Relaxed surfaces of TaNb2O3 (P4/mmm)

Miller indices refer to the conventional cell with roughly a = 4.2 Å, c = 4.2 Å. A slab's termination, or an adsorbate's site, needn't be the most stable one. Unless it was free, the lattice is the bulk crystal's, which may come from another functional.

A (001) slab (8 Nb, 12 O and 4 Ta atoms), relaxed in r2SCAN with the first 12 atoms held:
24
Lattice="4.1985 0 0 0 4.1985 0 0 0 29.7607" pbc="T T F"
O 0 0 11.696
Nb 2.099 0 11.696
Nb 0 2.099 11.696
O 2.099 0 13.819
O 0 2.099 13.819
Ta 2.099 2.099 13.819
O 0 0 15.942
Nb 2.099 0 15.942
Nb 0 2.099 15.942
O 2.099 0 18.065
O 0 2.099 18.065
Ta 2.099 2.099 18.065
O 0 0 6.894
Nb 2.099 0 7.495
Nb 0 2.099 7.495
Ta 2.099 2.099 9.411
O 2.099 0 9.586
O 0 2.099 9.586
O 0 0 20.121
Nb 2.099 0 20.25
Nb 0 2.099 20.25
Ta 2.099 2.099 22.166
O 2.099 0 22.305
O 0 2.099 22.305

A (100) slab (8 Nb, 12 O and 4 Ta atoms), relaxed in r2SCAN with the first 12 atoms held:
24
Lattice="4.1985 0 0 0 4.2459 0 0 0 29.5947" pbc="T T F"
O 0 0 11.648
Ta 2.099 0 11.648
Nb 0 2.123 11.648
O 2.099 0 13.748
O 0 2.123 13.748
Nb 2.099 2.123 13.748
O 0 0 15.847
Ta 2.099 0 15.847
Nb 0 2.123 15.847
O 2.099 0 17.946
O 0 2.123 17.946
Nb 2.099 2.123 17.946
O 0 0 7.176
Ta 2.099 0 7.525
Nb 0 2.123 7.483
O 2.099 0 9.544
O 0 2.123 9.526
Nb 2.099 2.123 9.457
O 0 0 19.981
Ta 2.099 0 20.111
Nb 0 2.123 20.111
Nb 2.099 2.123 22.019
O 2.099 0 22.11
O 0 2.123 22.136
